Relaxed point defects in PNMg3 (Pnma)

Each is one defect in a periodic cell, named by the atoms that it adds and removes. Nearby atoms may have rearranged, and its site needn't be the most stable one. Unless it was free, the lattice is the bulk crystal's, which may come from another functional.

C in place of one N atom (CMg48N15P16, charge +1), relaxed in r2SCAN+rVV10:
80
Lattice="-11.7447 0 0 -5.8724 -8.2983 5.8819 -5.8724 8.2983 5.8819" pbc="T T T"
C -11.743 0.007 0.007
N -5.871 0.007 0.007
Mg -4.18 0.221 1.274
Mg -10.036 0.345 1.299
Mg -7.121 0.218 1.702
Mg -12.964 0.269 1.785
Mg -2.811 -2.07 2.616
Mg -8.819 -2.053 2.651
N -14.68 -4.141 2.948
N -8.808 -4.142 2.948
P -6.021 -2.059 2.945
P -5.74 2.08 2.914
N -14.68 4.157 2.947
N -8.808 4.157 2.948
P -11.861 -2.09 3.036
N -14.672 0.006 2.965
N -8.808 0.029 2.964
P -11.614 2.126 2.995
Mg -14.772 2.085 3.302
Mg -8.838 2.099 3.295
Mg -10.445 -3.944 4.238
Mg -4.552 -3.827 4.248
Mg -4.613 -0.251 4.21
Mg -10.501 -0.168 4.205
Mg -10.458 4.379 4.25
Mg -4.583 4.427 4.258
Mg -13.369 -3.925 4.581
Mg -7.487 -3.871 4.566
Mg -7.548 -0.242 4.633
Mg -13.374 4.386 4.558
Mg -7.516 4.405 4.585
Mg -13.432 -0.22 4.658
Mg -5.84 -6.168 5.457
Mg -5.926 2.074 5.527
Mg -11.851 -6.229 5.582
Mg -11.835 2.096 5.627
P -8.583 -6.283 5.901
P -14.534 -6.171 5.898
N -11.709 -4.176 5.884
N -17.601 -4.127 5.879
P -14.805 -2.078 5.865
P -8.919 -2.098 5.867
N -17.615 0.007 5.888
N -11.743 0.007 5.89
P -14.568 2.112 5.908
P -8.684 2.094 5.913
N -17.631 4.141 5.898
N -11.78 4.191 5.894
P -8.955 6.187 5.88
P -14.902 6.295 5.88
Mg -17.561 -2.06 6.248
Mg -11.653 -2.081 6.155
Mg -11.638 6.245 6.198
Mg -17.643 6.182 6.319
Mg -10.054 0.235 7.123
Mg -15.939 0.256 7.145
Mg -15.97 -4.387 7.193
Mg -10.114 -4.372 7.219
Mg -16.001 3.884 7.212
Mg -10.119 3.94 7.196
Mg -18.904 -4.414 7.518
Mg -13.03 -4.363 7.53
Mg -18.936 3.841 7.528
Mg -13.044 3.959 7.541
Mg -12.986 0.182 7.576
Mg -18.873 0.267 7.566
Mg -14.649 -2.083 8.485
Mg -8.714 -2.07 8.474
P -11.625 2.106 8.742
P -11.873 -2.111 8.787
N -14.68 -0.013 8.816
N -8.813 0.009 8.814
P -17.469 2.073 8.834
P -17.748 -2.066 8.861
Mg -14.671 2.068 9.128
Mg -20.675 2.086 9.161
Mg -10.521 -0.256 9.993
Mg -16.369 -0.204 10.076
Mg -13.453 -0.329 10.482
Mg -19.308 -0.207 10.506

C in place of one N atom (CMg48N15P16, atomic moments summing to 0.5 μB), relaxed in r2SCAN+rVV10:
80
Lattice="-11.7447 0 0 -5.8724 -8.2983 5.8819 -5.8724 8.2983 5.8819" pbc="T T T"
Mg -4.192 0.181 1.266
Mg -10.049 0.35 1.284
Mg -7.129 0.202 1.684
Mg -12.982 0.272 1.752
Mg -8.828 -2.069 2.622
Mg -2.807 -2.085 2.622
P -6.015 -2.079 2.94
N -8.812 0.01 2.947
P -5.764 2.069 2.914
N -8.812 4.141 2.939
N -2.938 4.141 2.939
P -11.855 -2.113 3.035
N -14.68 -0.009 2.95
P -11.623 2.115 2.993
Mg -14.807 2.069 3.271
Mg -8.823 2.082 3.297
Mg -10.443 -3.973 4.239
Mg -4.556 -3.85 4.245
Mg -4.606 -0.275 4.215
Mg -10.5 -0.18 4.197
Mg -10.456 4.36 4.247
Mg -4.572 4.424 4.258
Mg -13.375 -3.961 4.579
Mg -7.502 -3.862 4.563
Mg -7.538 -0.27 4.61
Mg -13.431 -0.207 4.639
Mg -13.379 4.341 4.561
Mg -7.509 4.417 4.574
Mg -5.912 -6.197 5.434
Mg -5.942 2.06 5.516
Mg -11.807 -6.24 5.593
Mg -11.818 2.077 5.636
P -14.801 -2.086 5.85
P -8.647 -6.267 5.899
P -14.526 -6.19 5.883
N -11.722 -4.181 5.877
N -5.869 -4.15 5.869
P -8.917 -2.09 5.872
N -11.748 -0.009 5.881
N -5.874 -0.009 5.881
P -14.579 2.075 5.887
P -8.694 2.069 5.91
N -5.882 4.132 5.891
N -11.774 4.163 5.885
P -8.968 6.174 5.877
P -14.847 6.25 5.863
N -11.747 8.29 5.881
C -5.874 8.288 5.88
Mg -11.679 -2.095 6.124
Mg -17.551 -2.079 6.246
Mg -11.687 6.223 6.168
Mg -17.585 6.176 6.328
Mg -10.064 0.191 7.122
Mg -15.986 -4.436 7.186
Mg -10.116 -4.356 7.2
Mg -15.955 0.255 7.153
Mg -15.994 3.845 7.199
Mg -10.119 3.944 7.181
Mg -18.923 -4.442 7.501
Mg -13.04 -4.375 7.514
Mg -18.888 0.26 7.545
Mg -18.939 3.833 7.515
Mg -13.053 3.956 7.522
Mg -12.996 0.163 7.564
Mg -14.676 -2.099 8.462
Mg -8.685 -2.085 8.487
P -11.64 2.098 8.728
P -17.73 -2.084 8.845
P -11.873 -2.131 8.767
N -14.682 -0.028 8.815
N -8.814 -0.008 8.81
P -17.481 2.062 8.822
N -14.684 4.141 8.822
N -8.811 4.14 8.821
Mg -20.691 2.068 9.14
Mg -14.664 2.053 9.141
Mg -10.51 -0.293 10.01
Mg -16.365 -0.217 10.077
Mg -13.443 -0.37 10.474
Mg -19.302 -0.198 10.495
